Monoclinic Sc8LiMg3 from first principles

This crystal was built from Sc2Zn (Cmcm; itself a constructed crystal) by replacing Zn by Mg, then replacing 25% of the Mg by Li in an ordered pattern.

The DFT code relaxed the cell in r2SCAN, with the DFT code's soft PAW datasets, plane waves to 500 eV, Gaussian smearing of 0.1 eV. A copy was also relaxed with PBEsol and the machine-learned potential SevenNet-l3i5.

Computing times, on virtual CPUs of a shared AMD EPYC server
Method | k-points | One run
r2SCAN | 6×6×4 | 2.5 min on 1 CPU
PBEsol | 6×6×4 | 90 s on 1 CPU
r2SCAN+D3(BJ) | 6×6×4 | 1.9 min on 1 CPU
SevenNet-l3i5 | n/a | under 1 s on 1 CPU
One run is the wall time to compute the 12-atom cell from scratch, at fixed geometry with those k-points, plus any analysis of its bands, orbitals and charges, which differs between methods.

The density of states is a broadened average over interpolated bands, and can be 20% or more from the value at the Fermi level itself.

The crystal is monoclinic (Cm). Its primitive cell in POSCAR format:
Sc8LiMg3
1.0
-3.4101 0.0005 5.1408
-3.4101 0.0005 -5.1408
-1.7039 -8.0925 0
Sc Li Mg
8 1 3
Direct
0.9252 0.1752 0.8032
0.4234 0.6734 0.8021
0.5762 0.3255 0.1973
0.0755 0.8262 0.1973
0.7619 0.0119 0.4554
0.2605 0.5105 0.4536
0.738 0.4894 0.5451
0.2394 0.988 0.5451
0.0917 0.3417 0.1331
0.5926 0.8426 0.1293
0.4093 0.1562 0.8691
0.9062 0.6593 0.8691

Property | Method and value
Formation energy (eV/atom) | r2SCAN gives 0.007, PBEsol gives 0.014, SevenNet-l3i5 gives 0.004
Volume per atom (Å³) | r2SCAN gives 23.65, PBEsol gives 22.75, SevenNet-l3i5 gives 23.77
Bulk modulus (GPa) | SevenNet-l3i5 gives 49
Density of states within 0.4 eV of E_F (states/eV per atom) | r2SCAN gives 1.24, PBEsol gives 1.30

It has no band gap in r2SCAN, and the states at the Fermi level are mainly Sc d.

At 0 K, r2SCAN finds no imaginary vibration at the zone centre, though PBEsol finds almost no stiffness against one strain. Its r2SCAN energy of mixing from Sc2Mg and Sc2Li in the Cmcm structure is +5 meV/atom.